Relaxed structures from a DFT study of the Ga vacancy at the As core of the 90° Shockley partial in GaAs (F-43m)

They can include metastable forms and reference structures, such as a clean host or a free molecule. Learned potentials proposed many of the starting structures, and made any amorphous part.

The defect in the dipole's cell (As288Ga287, charge -1), relaxed in r2SCAN:
575
Lattice="19.6274 -19.6999 0.0151 21.968 19.6999 -0.0305 0 0 16.0337" pbc="T T T"
As 17.961 -10.267 0.004
As 24.886 -10.221 0.002
Ga 20.284 -9.441 0.004
As 20.33 -6.981 0.007
As 27.226 -6.957 0.009
Ga 8.602 -6.12 0.011
Ga 22.649 -6.148 0.006
Ga 29.528 -6.144 0.028
As 36.242 -3.8 -0.008
As 8.511 -3.662 0.013
As 22.781 -3.691 0.006
As 29.635 -3.683 0.044
Ga 3.817 -2.863 0.011
Ga 18.195 -2.877 0.005
Ga 25.102 -2.852 0.001
As 18.531 -0.431 0.006
Ga 1.104 0.412 0.021
Ga 20.851 0.417 -0.005
As 21.132 2.867 0.002
As 28.093 2.866 -0.004
As 14.354 3.001 -0.007
Ga 30.508 3.491 0.042
Ga 16.637 3.747 0.004
Ga 23.461 3.709 0.003
As 30.594 6.018 -0.014
As 16.708 6.183 0.009
As 23.576 6.163 0
Ga 19.003 6.987 0.001
Ga 25.904 6.982 0.002
As 12.132 9.425 -0.011
As 19.027 9.431 0.005
As 25.946 9.442 -0.005
Ga 14.43 10.214 0.023
Ga 21.323 10.263 -0.006
Ga 28.275 10.259 0.003
As 21.287 12.716 -0.009
As 28.252 12.724 -0.012
Ga 16.701 13.472 -0.01
Ga 23.588 13.546 -0.015
As 23.482 15.999 -0.023
Ga 18.857 16.799 -0.02
As 3.449 -0.413 0.077
Ga 7.911 0.4 0.055
As 14.414 12.654 0.071
Ga 31.916 -2.827 0.263
Ga 13.888 0.617 0.273
As 32.542 -0.461 0.653
Ga 11.643 0.61 1.304
As 12.247 -3.576 1.849
As 34.751 -0.639 1.784
Ga 12.183 -6.062 1.937
As 10.964 2.933 1.895
Ga 8.7 7.023 1.946
As 16.949 -16.832 1.99
Ga 19.257 -15.997 2.003
As 19.155 -13.542 2.004
As 26.043 -13.499 1.988
Ga 14.454 -12.767 2.004
Ga 21.463 -12.719 2.005
As 14.462 -10.279 2.001
As 21.437 -10.262 2.006
As 28.307 -10.244 1.991
Ga 30.614 -9.487 2.003
Ga 9.819 -9.412 2.013
Ga 16.796 -9.445 2.01
Ga 23.74 -9.428 2.009
As 30.614 -7.059 2.013
As 16.844 -6.974 2.017
As 23.777 -6.976 2.01
As 9.834 -6.913 2.006
Ga 19.182 -6.158 2.013
Ga 26.082 -6.159 2.009
As 5.034 -3.668 2.021
As 19.315 -3.697 2.021
As 26.182 -3.706 2.009
Ga 35.127 -3.04 2.025
Ga 21.654 -2.86 2.009
Ga 28.482 -2.896 2.026
Ga 14.69 -2.816 1.98
As 28.801 -0.452 1.985
As 21.953 -0.41 2.007
Ga 17.501 0.403 2.038
Ga 24.297 0.431 1.973
Ga 39.242 0.412 1.954
As 4.234 2.875 1.995
As 17.711 2.861 2.007
As 24.609 2.878 2.006
Ga 34.109 3.531 1.979
Ga 20.013 3.693 2.01
Ga 26.973 3.69 2.027
Ga 6.487 3.759 1.958
Ga 13.205 3.823 1.97
As 34.088 6.043 1.979
As 20.126 6.147 2.005
As 13.264 6.244 2.003
As 27.074 6.15 2.005
Ga 29.442 6.901 2.008
Ga 15.569 6.988 2.01
Ga 22.432 6.986 2.005
As 15.58 9.425 2.024
As 22.474 9.443 2
As 29.468 9.402 1.993
Ga 17.873 10.239 2.008
Ga 24.787 10.275 1.997
As 17.838 12.682 2.007
As 24.767 12.734 1.991
Ga 20.12 13.525 1.994
Ga 27.085 13.571 1.994
As 20.015 15.975 1.983
Ga 22.289 16.819 1.977
As 21.945 19.272 1.978
Ga 32.898 -6.271 2.114
Ga 7.353 -2.791 2.059
As 15.21 -0.403 2.064
Ga 4.651 0.426 2.061
As 31.677 2.72 2.104
As 32.868 -3.852 2.236
As 7.035 -0.336 2.2
Ga 31.118 0.281 2.452
As 11.754 -0.363 3.632
Ga 11.197 -2.755 3.91
As 38.08 -0.435 3.927
Ga 27.658 0.406 3.935
Ga 35.687 0.388 3.879
Ga 9.852 3.808 3.924
As 9.841 6.241 3.943
As 20.425 -16.826 4.007
Ga 22.718 -15.996 4.014
As 15.666 -13.556 4.005
As 22.611 -13.544 4.01
Ga 17.988 -12.728 4.008
Ga 24.903 -12.718 4.007
As 10.983 -10.274 4.016
As 17.969 -10.266 4.01
As 24.865 -10.271 4.01
Ga 27.16 -9.467 4.002
Ga 13.305 -9.398 3.997
Ga 20.289 -9.444 4.011
As 20.333 -6.986 4.013
As 27.165 -7.034 4.013
As 13.329 -6.907 3.979
Ga 29.472 -6.31 4.017
Ga 22.647 -6.151 4.012
Ga 15.686 -6.116 4.02
Ga 8.681 -6.009 4.017
As 29.47 -3.898 4.014
As 36.255 -3.783 4.042
As 22.771 -3.697 4.013
As 15.786 -3.648 4.032
As 8.708 -3.498 4.024
Ga 3.793 -2.872 4.011
Ga 18.17 -2.854 4.024
Ga 25.086 -2.868 4.01
As 3.443 -0.419 4.011
As 25.352 -0.416 3.998
Ga 1.119 0.419 3.986
Ga 14.051 0.393 4.049
Ga 20.866 0.416 4.045
As 28.136 2.835 4.033
As 35.395 2.837 3.974
As 14.276 2.87 3.958
As 21.142 2.868 4.014
As 7.569 3.003 3.988
Ga 16.573 3.677 4.002
Ga 23.47 3.706 4.01
Ga 37.731 3.681 3.964
As 16.678 6.131 4.008
As 23.59 6.167 4.005
Ga 32.938 6.928 3.991
Ga 12.132 7.026 4.005
Ga 18.977 6.956 4.006
Ga 25.92 6.998 4.004
As 19.014 9.406 4.004
As 12.127 9.455 4.011
As 25.969 9.465 3.997
Ga 14.438 10.203 4.038
Ga 21.31 10.25 4.001
Ga 28.308 10.29 3.99
As 21.28 12.704 3.994
As 28.314 12.778 3.986
Ga 16.698 13.475 4.023
Ga 23.578 13.537 3.989
As 23.468 15.99 3.979
Ga 18.862 16.817 3.982
As 18.519 -0.411 4.088
Ga 30.565 3.592 4.096
As 30.593 6.084 4.055
As 14.426 12.631 4.076
Ga 31.687 -3.027 4.248
Ga 8.072 0.613 4.285
As 31.15 -0.638 4.819
Ga 10.309 0.602 5.325
As 28.85 -0.606 5.816
Ga 39.258 0.413 5.925
As 10.934 2.928 5.905
As 16.949 -16.832 6.006
Ga 19.26 -16.002 6.013
As 19.155 -13.545 6.017
As 26.038 -13.499 6.025
Ga 14.502 -12.714 6.01
Ga 21.463 -12.725 6.018
As 21.431 -10.268 6.019
As 28.308 -10.251 6.007
As 14.485 -10.243 6
Ga 30.61 -9.472 6.034
Ga 9.822 -9.398 6.019
Ga 16.817 -9.429 6.013
Ga 23.732 -9.44 6.013
As 16.861 -6.968 6.01
As 23.762 -6.99 6.02
As 30.608 -7.041 6.045
As 9.835 -6.905 6.021
Ga 19.196 -6.154 6.017
Ga 26.066 -6.193 6.019
Ga 12.182 -6.057 6.003
As 5.01 -3.697 6.004
As 19.329 -3.699 6.017
As 26.136 -3.749 6.028
As 12.235 -3.568 6.003
Ga 28.434 -3.01 6.001
Ga 21.667 -2.862 6.023
Ga 35.092 -2.943 6.02
Ga 7.315 -2.811 6.007
As 34.775 -0.485 5.952
As 22 -0.416 6.036
Ga 4.471 0.415 6.048
Ga 24.325 0.439 6.028
As 4.226 2.879 6.008
As 17.683 2.861 6.015
As 24.613 2.887 6.018
Ga 13.224 3.717 5.972
Ga 19.999 3.684 6.01
Ga 26.97 3.702 6.007
Ga 34.23 3.67 6.022
Ga 6.49 3.76 6.017
As 20.117 6.142 6.009
As 34.149 6.139 5.999
As 13.25 6.168 5.994
As 27.072 6.165 6.011
Ga 15.554 6.947 6.013
Ga 8.703 7.009 5.965
Ga 22.426 6.979 6.003
Ga 29.418 6.975 6.025
As 15.582 9.385 6.026
As 22.47 9.436 6.002
As 29.458 9.452 6.007
Ga 17.876 10.21 6.01
Ga 24.783 10.267 5.997
As 17.857 12.652 6.005
As 24.757 12.723 5.991
Ga 20.13 13.525 5.997
Ga 27.074 13.55 5.982
As 20.03 15.981 5.981
Ga 22.305 16.827 5.984
As 21.985 19.285 5.965
Ga 32.904 -6.278 6.092
Ga 14.647 -2.785 6.059
As 6.753 -0.4 6.089
Ga 17.319 0.415 6.08
As 31.901 2.808 6.131
As 32.876 -3.845 6.185
As 14.927 -0.333 6.202
Ga 32.544 0.422 6.529
As 10.201 -0.386 7.634
Ga 10.822 -2.774 7.91
Ga 35.932 0.372 7.905
Ga 9.865 3.775 7.927
As 20.425 -16.826 8.022
Ga 22.715 -15.995 8.024
As 15.675 -13.541 8.02
As 22.619 -13.536 8.023
Ga 17.996 -12.716 8.024
Ga 24.901 -12.673 8.018
As 10.984 -10.256 8.029
As 17.971 -10.253 8.023
As 24.88 -10.228 8.02
Ga 13.318 -9.421 8.009
Ga 20.291 -9.434 8.025
Ga 27.184 -9.424 8.01
As 20.334 -6.974 8.028
As 27.212 -6.976 8.026
As 13.362 -6.946 7.988
Ga 29.516 -6.182 8.044
Ga 8.604 -6.115 8.027
Ga 15.711 -6.142 8.018
Ga 22.653 -6.146 8.028
As 36.266 -3.81 7.985
As 8.511 -3.658 8.03
As 15.84 -3.686 8.015
As 22.783 -3.686 8.033
As 29.578 -3.724 8.045
Ga 3.823 -2.864 8.024
Ga 18.201 -2.871 8.025
Ga 25.105 -2.849 8.033
As 18.536 -0.426 8.024
As 25.536 -0.41 7.976
As 38.237 -0.444 7.963
Ga 1.115 0.415 8.034
Ga 20.857 0.419 8.013
Ga 27.945 0.429 7.971
As 35.435 2.814 8.015
As 7.622 2.882 7.997
As 21.129 2.869 8.016
As 28.178 2.874 7.99
As 14.351 3.001 8.01
Ga 16.633 3.747 8.021
Ga 23.455 3.712 8.01
Ga 37.746 3.697 7.999
As 30.596 6.117 8.022
As 9.834 6.211 7.965
As 16.706 6.182 8.024
As 23.573 6.167 8.011
Ga 12.131 6.987 7.998
Ga 19.002 6.984 8.016
Ga 25.9 6.991 8.007
Ga 32.939 6.952 8.004
As 12.13 9.421 8.012
As 19.029 9.427 8.017
As 25.944 9.45 8.005
Ga 14.441 10.174 8.03
Ga 21.324 10.263 8.008
Ga 28.269 10.277 8.006
As 14.437 12.604 8.048
As 21.292 12.715 8.002
As 28.25 12.737 7.998
Ga 16.714 13.452 8.002
Ga 23.592 13.546 7.999
As 23.489 16 7.989
Ga 18.879 16.794 7.986
As 3.458 -0.414 8.091
Ga 7.909 0.399 8.071
Ga 30.582 3.63 8.065
Ga 31.878 -2.961 8.233
Ga 13.885 0.617 8.291
As 32.431 -0.591 8.872
Ga 11.641 0.609 9.322
As 34.756 -0.631 9.798
As 12.247 -3.57 9.868
As 10.962 2.932 9.913
As 16.973 -16.83 10.024
Ga 19.276 -15.992 10.029
As 19.164 -13.537 10.027
As 26.043 -13.498 10.007
Ga 14.468 -12.753 10.025
Ga 21.47 -12.713 10.027
As 14.469 -10.268 10.022
As 21.444 -10.256 10.027
As 28.306 -10.244 10.012
Ga 30.612 -9.49 10.03
Ga 9.821 -9.392 10.037
Ga 16.803 -9.437 10.03
Ga 23.746 -9.421 10.028
As 30.612 -7.054 10.042
As 16.849 -6.968 10.037
As 23.786 -6.967 10.031
As 9.835 -6.899 10.028
Ga 19.187 -6.152 10.034
Ga 12.185 -6.054 9.958
Ga 26.092 -6.146 10.026
As 5.034 -3.667 10.039
As 19.321 -3.692 10.043
As 26.202 -3.689 10.04
Ga 35.195 -3.037 10.016
Ga 21.661 -2.854 10.034
Ga 28.502 -2.862 10.03
Ga 14.69 -2.812 9.998
As 21.978 -0.406 10.015
Ga 24.335 0.433 9.971
Ga 39.28 0.418 9.987
As 4.234 2.875 10.014
As 17.709 2.865 10.025
As 24.613 2.884 10.001
Ga 34.14 3.562 10.021
Ga 20.011 3.695 10.025
Ga 26.972 3.699 9.998
Ga 6.487 3.759 9.977
Ga 13.204 3.821 9.989
As 20.125 6.149 10.022
As 34.102 6.067 10.001
As 13.265 6.241 10.021
As 27.071 6.164 10.001
Ga 8.7 7.021 9.966
Ga 15.572 6.98 10.031
Ga 22.431 6.988 10.018
Ga 29.416 6.981 10.013
As 15.585 9.414 10.044
As 22.474 9.445 10.016
As 29.456 9.457 10.008
Ga 17.878 10.228 10.022
Ga 24.787 10.277 10.012
As 17.849 12.671 10.018
As 24.767 12.736 10.007
Ga 20.131 13.519 10.008
Ga 27.085 13.572 10.011
As 20.029 15.968 9.992
Ga 22.302 16.816 9.991
As 21.971 19.271 9.996
Ga 32.934 -6.391 10.094
As 32.966 -3.961 10.14
Ga 7.354 -2.79 10.078
As 15.21 -0.401 10.08
As 28.872 -0.426 10.059
Ga 4.653 0.426 10.08
Ga 17.5 0.406 10.054
As 31.692 2.819 10.116
As 7.037 -0.336 10.218
Ga 31.11 0.465 10.742
As 11.754 -0.362 11.651
Ga 11.196 -2.753 11.929
As 38.104 -0.453 11.928
Ga 9.852 3.807 11.942
As 20.436 -16.824 12.032
Ga 22.727 -15.99 12.036
As 15.659 -13.573 12.024
As 22.621 -13.535 12.031
Ga 17.983 -12.733 12.031
Ga 24.912 -12.704 12.026
As 10.983 -10.272 12.036
As 17.968 -10.271 12.029
As 24.881 -10.25 12.029
Ga 13.303 -9.4 12.019
Ga 20.29 -9.443 12.031
Ga 27.178 -9.44 12.023
As 20.339 -6.984 12.032
As 27.189 -6.993 12.034
As 13.328 -6.908 11.998
Ga 29.496 -6.25 12.05
Ga 15.684 -6.117 12.039
Ga 22.655 -6.144 12.035
Ga 8.679 -6.004 12.04
As 36.278 -3.801 12.045
As 22.789 -3.689 12.036
As 15.784 -3.649 12.05
As 8.706 -3.495 12.045
Ga 3.793 -2.875 12.032
Ga 18.167 -2.854 12.041
Ga 25.108 -2.85 12.044
As 3.449 -0.42 12.031
As 25.364 -0.4 12.014
Ga 35.698 0.302 12.016
Ga 1.13 0.42 12.01
Ga 20.87 0.418 12.05
Ga 27.664 0.448 11.98
As 35.405 2.768 11.982
As 14.278 2.869 11.976
As 21.144 2.87 12.025
As 28.102 2.884 12.014
As 7.569 3.003 12.006
Ga 16.574 3.679 12.023
Ga 23.472 3.706 12.016
Ga 30.489 3.719 12.05
Ga 37.726 3.665 11.992
As 16.679 6.134 12.032
As 9.842 6.24 11.962
As 23.59 6.167 12.017
As 30.566 6.17 12.041
Ga 32.934 6.93 12.012
Ga 12.133 7.024 12.023
Ga 18.979 6.956 12.025
Ga 25.919 6.998 12.013
As 19.015 9.407 12.025
As 12.13 9.453 12.032
As 25.967 9.466 12.013
Ga 21.311 10.249 12.02
Ga 28.301 10.303 12.018
As 21.28 12.702 12.015
As 28.311 12.787 12.011
Ga 16.712 13.464 12.03
Ga 23.579 13.534 12.009
As 23.466 15.987 12.001
Ga 18.883 16.805 11.993
As 29.515 -3.78 12.051
As 18.522 -0.41 12.099
Ga 14.052 0.394 12.067
Ga 14.445 10.19 12.061
As 14.438 12.619 12.102
Ga 31.853 -3.451 12.185
Ga 8.071 0.613 12.305
Ga 10.309 0.602 13.344
As 31.374 0.168 13.371
As 34.551 -0.529 13.943
As 28.905 -0.374 13.908
Ga 39.252 0.394 13.947
As 10.936 2.928 13.923
As 16.946 -16.846 14.027
Ga 19.255 -16.005 14.033
As 19.156 -13.546 14.035
As 26.043 -13.494 14.043
Ga 14.445 -12.786 14.024
Ga 21.466 -12.717 14.036
As 14.457 -10.294 14.015
As 21.443 -10.257 14.036
As 28.313 -10.242 14.024
Ga 16.794 -9.458 14.029
Ga 30.613 -9.46 14.049
Ga 9.819 -9.405 14.04
Ga 23.748 -9.416 14.031
As 16.849 -6.989 14.026
As 23.794 -6.959 14.037
As 9.832 -6.91 14.04
Ga 19.185 -6.165 14.033
Ga 12.179 -6.061 14.022
Ga 26.104 -6.129 14.043
As 5.007 -3.698 14.028
As 19.322 -3.707 14.031
As 26.236 -3.669 14.043
As 12.233 -3.571 14.021
Ga 21.66 -2.867 14.036
Ga 35.177 -2.869 14.014
Ga 7.312 -2.811 14.028
As 21.983 -0.419 14.045
Ga 24.3 0.441 14.035
As 31.655 2.652 13.964
As 4.231 2.881 14.028
As 17.689 2.86 14.033
As 24.6 2.888 14.03
Ga 34.132 3.474 13.991
Ga 13.226 3.716 13.99
Ga 20.006 3.683 14.027
Ga 26.949 3.714 14.016
Ga 6.494 3.763 14.035
As 34.077 6.007 14.004
As 20.12 6.142 14.029
As 13.253 6.167 14.011
As 27.063 6.172 14.027
Ga 8.707 7.016 13.982
Ga 15.553 6.955 14.038
Ga 22.431 6.976 14.023
As 22.47 9.433 14.023
As 29.454 9.448 14.033
Ga 17.875 10.215 14.031
Ga 24.784 10.261 14.019
As 17.851 12.657 14.03
As 24.756 12.719 14.013
Ga 20.126 13.525 14.018
Ga 27.072 13.548 14.009
As 20.021 15.977 14.01
Ga 22.297 16.824 14.005
As 21.984 19.282 13.981
As 30.616 -7.023 14.065
Ga 32.912 -6.262 14.115
Ga 14.645 -2.786 14.076
Ga 28.553 -2.829 14.073
As 6.753 -0.4 14.11
Ga 4.471 0.416 14.07
Ga 17.322 0.414 14.095
Ga 29.412 6.97 14.057
As 15.579 9.396 14.06
As 32.947 -3.807 14.25
As 14.929 -0.334 14.218
As 10.202 -0.388 15.652
Ga 35.843 0.293 15.828
Ga 10.821 -2.777 15.927
Ga 9.868 3.777 15.943
As 20.424 -16.827 16.039
Ga 22.714 -15.994 16.041
As 15.651 -13.568 16.031
As 22.621 -13.534 16.039
Ga 17.976 -12.731 16.035
Ga 24.903 -12.667 16.034
As 10.974 -10.294 16.038
Ga 13.305 -9.444 16.021
Ga 27.189 -9.409 16.026
As 13.354 -6.964 16.001
Ga 15.703 -6.153 16.032
As 15.835 -3.694 16.03
As 25.456 -0.408 16.007
As 38.193 -0.449 15.965
Ga 27.817 0.436 15.982
As 35.377 2.748 16.007
As 7.626 2.883 16.015
Ga 37.689 3.666 15.996
As 9.837 6.214 15.98
Ga 32.92 6.9 16.009
Ga 12.134 6.991 16.011
